Relaxed structures: amorphous SiO2/HfO2 with an oxide layer of 75% B and 25% Th

Each slab has the added oxide between SiO2 below and HfO2 above. Learned potentials melted, quenched and relaxed it. DFT then relaxed only its middle, for up to 12 steps.

A slab (B6Hf24O109Si24Th2), relaxed in r2SCAN:
165
Lattice="10.5 0 0 0 10.5 0 0 0 29" pbc="T T F"
O 8.038 7.598 5.314
O 9.515 9.741 5.337
O 1.297 8.131 5.399
O 1.614 5.299 5.517
O 1.598 0.231 5.564
O 8.597 4.931 5.699
O 2.584 2.646 5.813
O 6.602 9.758 5.793
Si 8.099 9.102 5.944
Si 0.568 9.525 5.897
Si 1.216 6.733 6.24
O 4.185 0.449 6.275
O 0.085 3.268 6.311
Si 1.607 3.85 6.321
Si 8.619 6.443 6.278
Si 2.69 1.112 6.396
O 10.165 6.702 6.679
Si 9.147 3.828 6.775
O 7.977 2.748 6.941
Si 5.559 10.349 6.933
O 0.426 9.484 7.523
O 2.138 6.81 7.575
O 8.351 9.051 7.556
O 6.371 1.012 7.68
O 7.773 6.522 7.651
O 2.039 4.202 7.84
O 2.243 1.185 7.966
O 9.152 0.88 8.141
Si 7.746 1.691 8.136
O 5.19 9.317 8.165
O 9.245 4.48 8.283
Si 9.56 9.828 8.311
Si 2.451 5.575 8.588
Si 8.066 5.465 8.831
O 4.051 5.562 8.833
O 6.657 4.666 8.91
Si 2.483 1.12 9.543
O 7.438 2.088 9.664
Si 5.285 4.972 9.736
O 3.862 0.352 9.838
Si 4.954 9.68 9.754
O 9.637 9.542 9.892
O 1.729 5.871 9.996
O 2.515 2.632 10.092
O 8.64 6.178 10.173
O 1.313 0.353 10.327
O 4.441 8.31 10.45
O 4.797 3.711 10.646
O 6.19 10.183 10.728
O 5.817 6.097 10.763
Si 10.352 0.092 10.92
O 9.537 1.476 11.106
Si 8.149 2.297 11.085
O 8.425 3.854 11.164
Si 3.408 3.178 11.324
Si 9.015 5.291 11.475
Si 5.206 7.355 11.522
Si 1.564 5.583 11.583
O 0.061 5.074 11.794
O 2.619 4.428 12.004
O 6.366 8.146 12.299
Si 6.577 9.751 12.274
O 3.528 1.983 12.399
O 7.206 2.007 12.382
O 10.493 9.879 12.362
O 1.676 6.886 12.534
O 4.186 6.828 12.625
O 8.155 9.939 12.565
O 8.321 5.896 12.798
B 9.352 9.39 12.959
O 2.928 9.18 13.134
Si 2.924 7.567 13.316
O 5.683 10.437 13.47
Si 7.074 2.502 13.93
O 9.487 8.454 13.908
B 7.974 5.301 13.958
Th 3.376 0.568 14.052
O 7.758 3.96 14.102
O 5.473 2.66 14.358
O 1.411 4.608 14.836
B 4.683 3.675 14.906
O 3.094 7.23 14.888
O 7.648 1.422 14.969
O 3.372 3.223 15.005
B 1.989 3.373 15.129
O 7.892 6.107 15.066
O 5.171 4.839 15.345
O 1.326 2.251 15.486
B 0.311 5.078 15.488
O 7.31 8.735 15.599
Hf 6.433 10.402 15.605
Hf 9.101 7.94 15.721
O 0.089 6.41 15.802
O 4.458 9.887 15.764
O 1.927 9.548 15.998
O 10.004 4.278 16.266
Hf 6.483 5.829 16.5
Hf 3.359 8.205 16.52
O 10.115 9.488 16.593
B 0.874 9.937 16.753
O 5.149 7.167 17.27
O 6.476 0.315 17.522
Th 10.448 2.419 17.525
O 1.987 7.01 17.547
O 6.703 4.306 17.63
O 8.066 7.024 17.558
O 1.192 0.429 17.732
O 1.578 4.106 17.872
Hf 0.2 5.683 17.922
O 8.538 2.042 18.586
O 3.592 8.697 18.817
O 9.427 4.466 18.859
O 10.293 7.358 18.981
Hf 7.329 0.508 19.224
O 3.556 2.258 19.183
O 8.781 9.641 19.243
Hf 7.579 3.855 19.307
Hf 5.127 7.366 19.268
Hf 2.337 0.701 19.439
Hf 1.924 7.586 19.449
Hf 8.393 7.788 19.414
Hf 2.777 4.099 19.475
O 3.797 5.879 19.542
O 1.077 2.183 19.829
O 6.653 5.977 19.843
O 1.261 5.624 19.91
O 6.344 8.972 19.852
O 6.452 2.273 19.971
O 1.308 9.404 19.98
O 2.451 0.514 21.538
O 7.701 0.514 21.543
O 2.448 4.014 21.541
O 7.7 4.014 21.544
O 2.451 7.514 21.537
O 7.702 7.513 21.543
O 5.173 0.514 21.735
O 10.422 0.514 21.731
O 5.171 4.012 21.734
O 10.421 4.015 21.735
O 5.175 7.513 21.734
O 10.422 7.515 21.734
Hf 1.037 2.265 22.022
Hf 6.288 2.264 22.027
Hf 1.036 5.766 22.021
Hf 6.287 5.762 22.025
Hf 1.038 9.264 22.02
Hf 6.289 9.264 22.024
Hf 3.701 0.512 23.124
Hf 8.954 0.513 23.126
Hf 3.7 4.012 23.125
Hf 8.951 4.013 23.129
Hf 3.701 7.513 23.122
Hf 8.952 7.514 23.127
O 2.405 2.266 23.497
O 7.657 2.266 23.502
O 10.099 2.262 23.548
O 2.404 5.769 23.496
O 4.846 5.762 23.547
O 7.655 5.765 23.501
O 10.098 5.764 23.549
O 2.406 9.267 23.494
O 4.848 9.262 23.547
O 7.656 9.266 23.5
O 10.099 9.264 23.547
O 4.848 2.263 23.552

A slab (B6Hf24O109Si24Th2), relaxed in r2SCAN:
165
Lattice="10.5 0 0 0 10.5 0 0 0 29" pbc="T T F"
O 3.55 8.438 5.237
O 6.117 7.909 5.298
O 0.806 8.001 5.431
O 8.722 7.001 5.469
O 2.307 5.9 5.678
O 5.354 0.035 5.896
O 6.654 5.325 5.939
Si 2.321 7.546 5.859
Si 4.986 8.916 5.923
Si 7.18 6.887 6.029
O 6.625 2.439 6.301
Si 10.06 7.42 6.335
Si 6.469 0.862 6.821
O 7.717 10.283 6.765
O 0.992 3.598 6.872
Si 6.401 3.985 6.882
Si 1.484 5.181 6.926
O 0.138 6.085 7.096
O 9.618 8.591 7.387
O 4.889 4.062 7.451
O 7.299 7.582 7.515
O 2.421 7.739 7.474
O 4.834 8.659 7.53
Si 8.091 9.01 7.752
O 7.447 4.266 8.081
Si 1.266 2.675 8.207
O 2.571 5.163 8.152
O 0.709 1.144 8.319
Si 3.432 8.661 8.324
O 2.777 10.134 8.317
O 6.251 1.048 8.446
O 2.889 2.609 8.398
Si 3.678 4.028 8.518
Si 1.492 0.099 9.249
O 8.285 9.388 9.332
O 0.811 3.33 9.623
O 0.505 9.373 9.608
Si 7.24 4.297 9.733
O 3.648 8.062 9.771
Si 6.85 1.402 9.9
O 6.372 2.954 10.104
O 4.11 4.123 10.056
O 8.454 1.519 10.19
Si 9.569 9.082 10.335
O 8.688 4.111 10.425
O 6.449 5.505 10.508
O 1.819 1.014 10.58
O 6.212 0.38 10.957
Si 1.247 2.502 10.979
O 9.375 7.6 11.053
Si 8.896 2.714 11.242
Si 3.677 8.204 11.37
Si 3.97 3.409 11.499
O 10.38 2.494 11.815
O 2.383 3.318 11.8
O 4.768 7.119 11.846
O 4.011 9.74 11.75
O 9.647 9.799 11.819
Si 5.707 5.825 11.932
O 2.197 7.892 11.91
O 4.521 1.962 12.017
Si 5.068 0.404 12.095
O 4.788 4.492 12.45
O 7.897 2.76 12.517
Si 9.504 8.305 12.578
B 1.612 7.236 12.954
O 6.725 6.088 13.136
O 0.318 7.619 13.329
O 5.633 0.031 13.55
O 2.194 6.292 13.711
O 8.357 8.329 13.658
O 9.171 1.07 13.998
Si 8.221 2.332 14.058
O 1.004 0.826 14.151
B 6.529 0.381 14.535
B 10.239 0.393 14.528
O 6.699 1.838 14.601
O 3.151 1.74 14.652
Si 6.931 6.236 14.739
Th 4.701 3.243 14.899
O 8.755 3.514 14.938
B 1.942 1.227 15.065
O 8.488 6.298 15.237
O 10.014 9.845 15.336
O 6.359 4.812 15.371
O 7.179 10.126 15.363
O 6.322 7.483 15.582
Th 1.189 6.239 15.735
Hf 8.491 8.583 15.723
O 2.737 4.224 16.075
O 1.601 1.16 16.388
O 2.396 8.047 16.395
Hf 8.3 4.575 16.575
O 10.221 7.642 16.768
O 10.315 4.708 16.868
O 4.417 2.858 17.043
B 3.155 3.367 17.053
B 3.164 8.932 17.053
O 4.489 9.11 17.099
Hf 5.801 7.596 17.63
O 7.797 3.106 17.748
O 4.442 6.217 17.735
O 7.652 8.902 17.701
O 7.431 6.082 17.848
O 2.362 2.943 18.132
O 2.416 9.652 18.078
O 1.671 6.13 18.214
Hf 1.104 0.947 18.274
Hf 0.769 8.098 18.475
Hf 0.732 4.297 18.667
O 10.288 9.981 18.66
O 10.328 2.365 18.833
Hf 3.501 6.149 19.502
O 4.684 7.977 19.538
Hf 8.424 9.455 19.471
Hf 8.397 2.777 19.569
O 9.695 7.64 19.55
O 4.703 0.925 19.666
O 4.549 4.432 19.748
O 9.643 4.681 19.665
Hf 8.215 6.138 19.699
Hf 3.744 2.692 19.781
Hf 3.716 9.717 19.763
O 2.131 0.928 20.041
O 7.776 0.856 19.963
O 7.231 7.906 20.145
O 2.114 7.967 20.087
O 2.059 4.41 20.18
O 7.254 4.371 20.203
O 3.268 2.664 21.78
O 8.517 2.662 21.779
O 3.269 6.153 21.779
O 8.517 6.159 21.778
O 3.271 9.654 21.774
O 8.524 9.656 21.778
O 0.738 2.657 21.969
O 5.989 2.659 21.973
O 0.739 6.156 21.97
O 5.99 6.157 21.975
O 0.744 9.657 21.977
O 5.994 9.655 21.967
Hf 1.855 0.908 22.259
Hf 7.107 0.909 22.255
Hf 1.858 4.408 22.261
Hf 7.107 4.408 22.261
Hf 1.858 7.906 22.256
Hf 7.11 7.906 22.26
Hf 4.52 2.657 23.365
Hf 9.769 2.657 23.363
Hf 4.521 6.155 23.366
Hf 9.772 6.156 23.364
Hf 4.523 9.654 23.358
Hf 9.771 9.656 23.366
O 3.224 0.909 23.73
O 8.471 0.911 23.731
O 3.225 4.414 23.739
O 8.476 4.414 23.736
O 3.227 7.907 23.729
O 8.478 7.909 23.736
O 0.414 0.908 23.788
O 5.665 0.904 23.78
O 0.418 4.404 23.787
O 5.669 4.404 23.79
O 0.42 7.904 23.786
O 5.67 7.909 23.787

A slab (B6Hf24O109Si24Th2), relaxed in r2SCAN:
165
Lattice="10.5 0 0 0 10.5 0 0 0 29" pbc="T T F"
O 10.174 3.996 5.264
O 0.719 6.55 5.331
O 10.313 9.225 5.424
O 7.575 3.194 5.565
O 2.319 4.42 5.642
O 6.128 1.006 5.741
O 9.475 1.37 5.655
O 4.923 3.544 5.916
Si 0.816 5 5.896
Si 9.132 2.937 5.972
Si 0.765 8.012 6.035
O 2.261 8.677 6.095
Si 6.217 2.586 6.243
O 4.152 6.164 6.184
Si 10.264 0.127 6.308
O 5.412 8.695 6.318
Si 3.755 4.588 6.415
O 3.888 0.28 6.495
O 1.303 0.606 6.524
Si 5.433 10.312 6.636
Si 2.505 10.096 6.897
Si 4.936 7.294 7.061
O 0.504 5.069 7.494
O 6.242 6.45 7.508
O 9.269 3.171 7.576
O 0.287 7.834 7.579
O 9.679 10.195 7.771
O 6.409 2.52 7.868
O 8.171 8.088 7.929
O 3.454 4.271 7.979
O 6.099 10.469 8.119
Si 9.619 8.668 8.329
Si 9.75 4.507 8.361
O 4.032 7.667 8.365
O 8.523 5.543 8.487
Si 7.463 6.754 8.501
O 2.544 9.824 8.489
Si 6.594 1.3 8.929
Si 3.363 8.759 9.379
O 8.112 0.914 9.494
Si 3.043 4.389 9.549
O 10.224 4.141 9.875
O 9.457 9.045 9.873
O 2.128 3.115 10.011
O 2.123 5.678 10.006
O 6.875 6.854 9.993
O 5.684 1.63 10.208
O 4.463 9.535 10.239
O 4.437 4.436 10.398
O 2.379 8.152 10.483
Si 8.459 10.202 10.561
O 7.018 9.497 10.717
Si 0.732 3.294 10.855
Si 1.645 6.849 11.053
O 0.073 7.241 11.177
O 10.48 1.992 11.415
Si 5.56 9.41 11.389
Si 6.725 6.869 11.594
Si 6.078 1.567 11.786
O 7.673 1.491 11.943
Si 4.984 4.362 11.926
O 5.556 7.926 12.041
O 9.255 9.817 12.011
O 6.209 5.421 12.115
O 8.178 7.263 12.241
Si 9.604 8.16 12.152
O 1.134 4.072 12.276
O 5.416 0.187 12.398
O 5.519 2.92 12.416
O 2.084 6.47 12.573
O 3.754 4.577 12.926
Si 2.214 4.954 13.136
Th 9.32 1.923 13.347
O 10.142 8.003 13.661
O 8.8 4.455 13.971
O 8.194 0.497 14.511
O 0.624 0.88 14.562
O 6.79 7.978 14.611
O 2.027 4.682 14.722
O 7.258 2.94 14.793
B 7.763 4.237 14.796
Th 8.842 6.838 15.017
B 5.545 7.687 15.221
O 5.001 6.461 15.346
B 0.797 10.447 15.384
O 7.24 5.198 15.621
Hf 7.094 9.851 15.579
B 1.271 4.751 15.828
O 0.098 5.476 15.831
O 5.844 1.334 15.876
B 6.537 2.494 15.854
O 5.088 8.842 15.854
O 8.769 8.891 16.224
O 1.019 9.578 16.271
O 6.46 3.256 17.015
O 1.555 4.161 17.03
Hf 5.468 5.422 17.026
O 6.478 7.188 17.441
O 9.077 6.817 17.599
O 6.657 10.2 17.551
O 4.145 3.604 17.662
O 9.188 3.616 17.696
Hf 10.272 8.638 17.748
O 3.964 0.03 17.778
O 4.012 6.867 17.802
O 1.072 7.057 17.802
Hf 5.086 1.777 17.878
Hf 10.379 5.216 17.959
Hf 5.072 8.675 17.972
O 9.616 0.249 18.07
B 10.207 1.254 18.808
O 6.569 5.137 18.824
O 1.041 1.576 18.859
Hf 7.802 3.545 19.039
Hf 2.61 3.66 19.038
Hf 7.65 6.953 19.113
O 1.156 9.191 19.126
Hf 2.521 0.033 19.215
O 6.622 1.748 19.188
Hf 2.53 6.883 19.168
Hf 7.761 10.397 19.192
O 1.251 5.127 19.469
O 6.473 8.708 19.514
O 9.008 8.669 19.5
O 3.687 1.852 19.58
O 3.69 8.722 19.619
O 9.217 1.785 19.667
O 3.718 5.21 19.692
O 8.967 5.284 19.689
O 2.611 3.508 21.289
O 7.862 3.511 21.294
O 2.603 6.994 21.292
O 7.852 6.995 21.294
O 2.61 10.498 21.291
O 7.861 10.498 21.292
O 5.132 -0.001 21.488
O 5.136 3.504 21.486
O 10.385 3.5 21.484
O 5.128 7.003 21.493
O 10.379 6.997 21.488
O 10.386 10.495 21.48
Hf 9.272 1.747 21.774
Hf 4.021 1.753 21.776
Hf 9.262 5.247 21.78
Hf 4.015 5.251 21.779
Hf 4.015 8.75 21.779
Hf 9.267 8.746 21.776
Hf 6.602 0 22.874
Hf 1.353 3.499 22.872
Hf 6.604 3.503 22.876
Hf 1.348 6.995 22.876
Hf 6.599 7 22.88
Hf 1.352 10.495 22.872
O 2.643 1.751 23.24
O 7.895 1.752 23.241
O 2.639 5.249 23.25
O 2.64 8.748 23.247
O 7.892 8.748 23.245
O 0.204 1.745 23.299
O 5.455 1.751 23.302
O 0.198 5.247 23.306
O 5.448 5.251 23.308
O 7.889 5.251 23.255
O 0.201 8.748 23.304
O 5.45 8.755 23.309

A slab (B6Hf24O109Si24Th2), relaxed in r2SCAN:
165
Lattice="10.5 0 0 0 10.5 0 0 0 29" pbc="T T F"
O 3.506 0.895 5.302
O 6.03 0.002 5.43
O 8.492 1.073 5.53
O 0.724 1.404 5.453
O 3.828 8.836 5.742
Si 4.524 10.298 5.966
Si 2.151 1.126 6.185
Si 9.848 1.529 6.31
O 1.508 7.546 6.303
Si 7.138 0.727 6.375
O 4.62 3.964 6.415
O 7.426 4.479 6.359
O 1.972 4.996 6.512
O 9.909 5.659 6.593
O 9.697 3.078 6.716
Si 2.565 8.672 6.786
O 6.497 2.115 6.946
O 1.912 10.171 6.907
Si 6.124 3.7 7.018
Si 0.924 6.165 6.977
O 2.488 2.455 7.081
Si 3.104 3.962 7.082
Si 8.919 4.444 7.065
O 4.598 0.019 7.604
O 9.974 0.565 7.623
O 7.571 10.186 7.559
O 3.237 8.404 8.26
Si 8.942 10.105 8.441
O 3.309 4.565 8.547
O 0.801 6.593 8.546
O 6.092 4.233 8.561
O 8.658 4.427 8.683
O 9.435 8.549 8.676
Si 4.135 9.627 8.889
Si 0.097 7.695 9.502
Si 7.309 4.342 9.64
O 5.331 8.928 9.7
O 3.106 0.001 9.773
O 8.68 0.266 9.886
Si 2.751 4.676 10.066
O 1.136 4.619 10.18
O 1.171 8.685 10.287
O 7.473 2.965 10.545
O 3.322 6.08 10.646
O 9.919 6.694 10.573
O 0.63 0.642 10.709
Si 1.873 10.116 10.747
O 7.055 5.462 10.781
O 3.26 3.482 11.059
Si 9.612 0.39 11.188
Si 0.119 5.335 11.225
Si 5.733 8.846 11.257
O 7.329 8.849 11.361
O 9.442 4.28 11.57
Si 8.468 3.038 11.82
O 5.144 10.182 11.905
O 5.226 7.423 11.968
O 9.177 1.637 12.085
Si 3.793 6.497 12.139
B 8.436 8.606 12.114
O 9.503 9.507 12.085
O 2.516 10.32 12.23
Si 3.637 3.473 12.641
O 0.774 5.789 12.556
O 4.527 5.007 12.714
Si 3.977 0.302 12.852
O 4.201 1.935 12.877
O 2.766 7.386 12.902
O 8.551 7.494 12.863
Th 6.993 5.881 12.98
O 7.719 3.462 13.233
O 2.527 3.654 13.759
Th 0.549 7.585 13.882
O 4.128 9.98 14.232
O 7.459 1.094 14.432
B 5.013 8.961 14.562
Si 7.715 2.619 14.735
O 6.32 9.125 14.683
O 4.571 7.654 14.814
B 2.369 4.323 14.984
O 10.041 6.192 14.974
O 3.063 5.531 15.055
O 7.229 5.619 15.202
O 9.173 8.695 15.358
O 6.455 3.384 15.469
O 9.069 2.91 15.578
Si 3.388 6.957 15.707
O 2.032 7.866 15.717
Hf 7.783 10.049 15.723
O 1.645 3.793 15.94
B 6.705 4.655 16.041
Hf 8.962 6.887 16.529
B 9.487 2.08 16.641
O 8.858 0.877 16.819
O 3.932 6.946 17.231
O 6.379 4.792 17.323
O 6.617 10.005 17.373
O 0.705 10.213 17.411
O 3.553 1.878 17.546
O 10.444 2.403 17.545
O 7.169 7.35 17.506
O 3.587 4.36 17.724
O 9.33 5.324 17.664
O 10.41 7.593 17.705
O 3.638 9.48 17.733
Hf 1.898 3.103 17.838
Hf 1.71 8.609 17.785
Hf 5.404 8.366 18.008
Hf 5.193 3.08 18.085
O 7.21 2.459 18.214
Hf 3.462 0.488 19.126
Hf 10.493 0.523 19.086
B 8.198 2.847 19.094
Hf 3.555 5.758 19.137
Hf 7.178 5.856 19.136
O 1.93 6.964 19.089
Hf 7.13 0.438 19.177
Hf 10.464 6.076 19.157
O 1.756 1.648 19.334
O 5.231 1.521 19.382
O 1.603 4.444 19.381
O 5.327 6.858 19.364
O 8.777 9.773 19.534
O 8.84 1.768 19.623
O 8.396 4.092 19.578
O 5.264 4.301 19.634
O 5.439 9.544 19.626
O 1.723 9.602 19.625
O 8.743 6.792 19.795
O 7.001 5.479 21.249
O 0.01 0.231 21.257
O 3.505 0.229 21.261
O 7.009 0.23 21.262
O 0.011 5.479 21.253
O 3.496 5.48 21.253
O 0.004 8.205 21.448
O 7.005 8.203 21.445
O 0.011 2.953 21.455
O 3.508 2.953 21.453
O 7.012 2.954 21.45
O 3.504 8.204 21.454
Hf 1.759 4.071 21.741
Hf 5.258 4.069 21.735
Hf 8.762 4.068 21.738
Hf 1.754 9.321 21.741
Hf 5.256 9.321 21.745
Hf 8.756 9.321 21.741
Hf 0.01 1.482 22.845
Hf 3.51 1.484 22.844
Hf 7.011 1.486 22.844
Hf 0.004 6.735 22.838
Hf 3.502 6.731 22.838
Hf 7.003 6.734 22.834
O 1.757 0.19 23.216
O 5.259 0.191 23.218
O 8.764 0.19 23.214
O 1.755 5.441 23.215
O 5.251 5.44 23.204
O 8.755 5.443 23.205
O 1.761 2.633 23.271
O 5.262 2.633 23.264
O 8.76 2.634 23.271
O 1.751 7.883 23.268
O 5.256 7.881 23.266
O 8.752 7.883 23.265

A slab (B6Hf24O109Si24Th2), relaxed in r2SCAN:
165
Lattice="10.5 0 0 0 10.5 0 0 0 29" pbc="T T F"
O 4.682 3.587 5.286
O 3.889 1.062 5.37
O 7.399 4.626 5.398
O 5.248 6.187 5.363
O 4.439 8.883 5.46
O 2.062 2.992 5.722
O 0.279 1.008 5.802
Si 5.783 4.693 5.781
Si 3.622 2.554 6.009
O 9.86 3.636 5.974
O 9.553 6.292 6.132
O 8.658 9.953 6.059
Si 5.192 7.603 6.158
Si 4.602 10.347 6.167
O 6.201 0.14 6.335
Si 0.587 2.57 6.294
Si 8.778 4.847 6.298
O 6.732 8.081 6.435
O 0.325 8.695 6.569
Si 10.162 10.208 6.6
Si 7.301 9.563 6.837
Si 10.303 7.266 7.223
O 5.727 4.439 7.373
O 4.367 7.405 7.528
O 3.867 2.398 7.628
O 4.069 10.345 7.712
O 8.222 4.952 7.845
O 1.017 6.368 7.839
O 0.714 2.523 7.91
O 10.142 0.188 8.154
O 7.586 9.566 8.44
Si 6.739 4.906 8.531
O 9.318 7.638 8.467
Si 4.22 1.172 8.654
O 5.93 1.514 8.651
Si 10.347 1.604 8.921
Si 4.479 6.776 9.001
O 8.708 1.991 9.204
O 3.151 5.853 9.25
O 5.923 6.11 9.217
Si 1.669 6.577 9.293
Si 8.46 8.611 9.407
Si 7.098 2.159 9.592
O 6.844 3.771 9.671
O 1.905 8.171 9.705
O 4.088 0.875 10.23
O 4.39 7.94 10.167
O 0.578 1.489 10.35
O 7.408 7.845 10.343
O 9.505 9.337 10.4
O 0.702 5.995 10.457
Si 3 8.336 10.927
O 6.637 1.582 11.07
Si 5.34 0.65 11.384
O 5.91 9.643 11.524
O 2.634 7.009 11.85
Si 6.801 8.32 11.786
O 2.945 9.559 11.938
Si 0.471 1.48 11.997
Si 1.029 6.502 11.984
Si 9.706 9.137 11.996
O 0.222 7.878 12.339
O 10.339 2.906 12.431
O 6.104 6.993 12.423
O 10.185 0.108 12.485
O 1.945 1.351 12.642
O 8.25 8.654 12.572
O 4.53 0.981 12.74
O 1.361 5.184 12.873
Si 3.084 0.278 13.086
Th 4.344 5.621 13.13
O 9.411 5.365 13.309
Si 0.042 4.228 13.427
O 6.045 4.504 13.719
Th 7.752 6.716 14.445
O 3.579 7.167 14.364
O 6.402 8.559 14.4
O 3.049 10.364 14.632
B 6.53 3.599 14.698
O 0.528 3.686 14.83
O 5.858 2.542 15.089
O 7.774 3.992 15.173
B 6.999 9.406 15.283
O 3.417 5.126 15.407
B 3.234 6.54 15.522
O 8.383 8.957 15.454
O 3.162 2.715 15.65
O 0.234 9.076 15.772
O 6.452 6.209 15.944
O 6.425 10.459 15.869
Hf 4.788 1.136 16.143
B 2.934 3.945 16.103
B 9.481 9.357 16.285
O 9.195 2.576 16.448
B 8.342 3.606 16.392
Hf 2.147 9.416 16.424
Hf 0.693 2.598 16.539
O 2.814 7.216 16.598
O 1.517 0.844 16.948
O 2.04 4.154 17.149
O 3.977 9.939 17.265
O 8.071 4.409 17.487
O 9.246 9.939 17.466
O 4.919 1.944 17.826
Hf 6.706 6.181 17.941
O 4.937 4.825 18.059
O 7.905 7.665 18.102
O 5.216 7.509 18.262
O 1.507 9.227 18.302
O 0.316 2.592 18.547
Hf 3.549 6.307 18.451
O 1.494 6.183 18.764
Hf 1.471 0.785 19.085
Hf 8.553 9.178 19.222
Hf 4.713 9.283 19.228
Hf 4.739 3.224 19.346
O 2.723 2.49 19.422
Hf 1.391 4.155 19.384
Hf 8.225 3.749 19.497
O 6.657 2.632 19.672
O 6.603 9.881 19.696
O 7.009 5.278 19.808
O 3.339 7.775 19.79
Hf 1.213 7.902 19.769
O 10.256 0.085 19.917
O 10.057 4.75 19.948
O 3.287 4.913 19.941
O 9.831 7.805 19.852
O 3.185 10.478 19.924
O 1.408 3.865 21.535
O 4.907 3.865 21.535
O 8.402 3.867 21.538
O 1.418 9.116 21.532
O 4.919 9.115 21.536
O 8.413 9.117 21.532
O 1.41 1.145 21.725
O 4.912 1.143 21.732
O 8.411 1.147 21.729
O 1.412 6.394 21.729
O 4.914 6.394 21.731
O 8.413 6.395 21.73
Hf 3.161 0.031 22.015
Hf 6.662 0.03 22.018
Hf 10.16 0.032 22.011
Hf 3.161 5.281 22.016
Hf 6.661 5.28 22.019
Hf 10.161 5.281 22.018
Hf 1.408 2.616 23.118
Hf 4.908 2.618 23.121
Hf 8.408 2.617 23.122
Hf 1.414 7.869 23.117
Hf 4.916 7.868 23.122
Hf 8.415 7.868 23.119
O 3.156 1.473 23.541
O 6.66 1.47 23.546
O 10.16 1.469 23.542
O 3.157 3.916 23.493
O 6.651 3.913 23.496
O 10.153 3.912 23.492
O 3.163 6.724 23.541
O 6.665 6.72 23.547
O 10.165 6.722 23.545
O 3.166 9.166 23.493
O 6.667 9.164 23.494
O 10.164 9.164 23.484

A slab (B6Hf24O109Si24Th2), relaxed in r2SCAN:
165
Lattice="10.5 0 0 0 10.5 0 0 0 29" pbc="T T F"
O 6.337 0.711 5.323
O 6.951 3.549 5.254
O 4.456 2.57 5.624
O 8.089 6.135 5.579
O 9.718 8.455 5.636
Si 6.037 2.273 5.765
O 7.079 8.586 5.806
O 1.895 8.942 5.788
O 0.237 0.528 5.931
Si 7.242 4.876 6.226
Si 8.378 7.651 6.171
Si 0.393 9.435 6.229
Si 6.135 9.835 6.245
O 2.039 2.406 6.261
O 3.613 6.975 6.315
O 4.548 9.423 6.295
O 5.799 5.492 6.62
Si 3.227 8.515 6.643
Si 0.662 1.818 6.837
O 9.952 2.892 6.752
Si 3.451 2.865 6.88
O 3.433 4.455 7.162
Si 4.321 5.8 7.186
O 6.229 2.314 7.363
O 8.01 4.345 7.571
O 6.647 10.227 7.742
O 8.595 7.397 7.759
O 0.296 9.447 7.843
Si 8.977 3.139 8.034
O 2.76 8.645 8.217
O 3.767 2.085 8.297
Si 6.831 1.205 8.363
O 0.946 1.65 8.447
O 8.358 1.677 8.465
O 4.397 6.359 8.682
Si 1.286 8.733 8.904
O 0.512 7.299 9.081
Si 9.394 6.899 9.153
O 9.873 3.407 9.388
O 5.999 1.407 9.714
Si 4.416 1.762 9.737
Si 0.59 2.401 9.843
O 3.61 0.452 10.168
Si 4.115 6.931 10.178
O 1.221 9.372 10.341
O 1.781 3.312 10.442
O 4.214 8.524 10.424
O 2.584 6.594 10.617
O 4.254 2.854 10.929
O 0.457 1.215 10.995
O 5.202 6.334 11.213
Si 3.937 9.847 11.309
Si 2.878 3.302 11.639
Si 1.125 10.286 11.651
O 6.89 8.325 11.788
O 7.579 0.089 11.883
B 6.609 9.664 11.917
O 0.538 5.627 12.113
Si 2.103 6.047 12.056
O 5.291 10.105 12.162
O 9.747 3.29 12.251
O 3.049 4.75 12.279
O 2.634 10.06 12.276
Si 6.072 7.038 12.401
O 0.044 10.05 12.784
Th 9.115 1.255 12.945
O 7.012 5.796 12.865
O 2.43 2.419 12.955
Si 10.338 4.519 13.072
O 2.414 7.051 13.262
O 7.405 3.191 13.734
O 5.329 7.621 13.694
Si 7.619 4.804 13.941
B 1.947 3.038 14.099
O 0.964 3.956 14.124
O 9.191 5.143 14.051
O 6.956 0.643 14.513
Si 2.567 6.783 14.861
O 9.825 1.619 15.069
O 3.227 5.361 15.246
O 2.477 2.689 15.324
O 6.806 4.833 15.419
B 3.659 1.94 15.497
Hf 6.714 2.488 15.519
O 4.741 2.805 15.53
O 1.035 6.737 15.466
O 3.354 8.014 15.49
Th 5.252 8.96 15.48
O 3.675 0.615 15.69
O 6.973 0.463 15.992
B 9.823 2.307 16.222
B 6.221 5.849 16.22
O 6.673 7.122 16.182
O 8.556 2.963 16.502
B 0.723 6.184 16.643
Hf 3.388 4.309 16.937
O 5.165 5.438 17.022
O 0.292 2.371 17.176
O 10.063 6.403 17.324
O 1.632 5.384 17.411
O 4.28 9.405 17.491
O 1.45 9.43 17.622
Hf 2.875 0.258 17.71
O 6.378 2.285 17.738
O 3.329 2.328 17.783
O 6.736 9.122 17.762
Hf 7.743 0.426 18.083
Hf 8.14 7.567 18.126
O 7.426 5.62 18.159
O 9.183 9.533 18.154
Hf 7.996 3.702 18.406
O 8.901 1.802 18.971
O 4.18 4.272 18.968
Hf 0.353 2.422 19.226
Hf 5.514 5.806 19.225
O 4.36 7.353 19.238
Hf 0.386 9.1 19.216
Hf 4.937 2.353 19.265
O 9.625 4.227 19.274
Hf 0.463 5.814 19.252
Hf 5.266 9.117 19.258
O 4.09 0.465 19.406
O 9.542 7.398 19.513
O 1.262 0.585 19.609
O 6.668 0.398 19.717
O 1.54 7.479 19.743
O 6.828 7.557 19.731
O 6.56 3.838 19.802
O 1.519 3.997 19.761
O 0.268 2.25 21.384
O 5.516 2.251 21.391
O 5.517 5.75 21.392
O 0.268 5.751 21.386
O 0.268 9.25 21.387
O 5.518 9.249 21.391
O 2.795 2.245 21.587
O 8.043 2.245 21.587
O 2.795 5.746 21.585
O 8.044 5.746 21.586
O 2.796 9.246 21.583
O 8.045 9.245 21.587
Hf 1.683 0.495 21.87
Hf 6.932 0.494 21.876
Hf 1.682 3.995 21.869
Hf 6.931 3.996 21.875
Hf 1.682 7.495 21.869
Hf 6.931 7.495 21.875
Hf 4.268 2.244 22.976
Hf 9.52 2.245 22.97
Hf 4.267 5.745 22.975
Hf 9.519 5.745 22.971
Hf 4.267 9.244 22.974
Hf 9.52 9.243 22.973
O 0.315 0.499 23.343
O 5.563 0.497 23.348
O 0.315 3.997 23.342
O 5.563 3.997 23.349
O 0.315 7.498 23.344
O 5.563 7.498 23.349
O 3.123 0.495 23.398
O 8.375 0.495 23.399
O 3.122 3.996 23.397
O 8.374 3.996 23.397
O 3.122 7.495 23.396
O 8.374 7.494 23.4
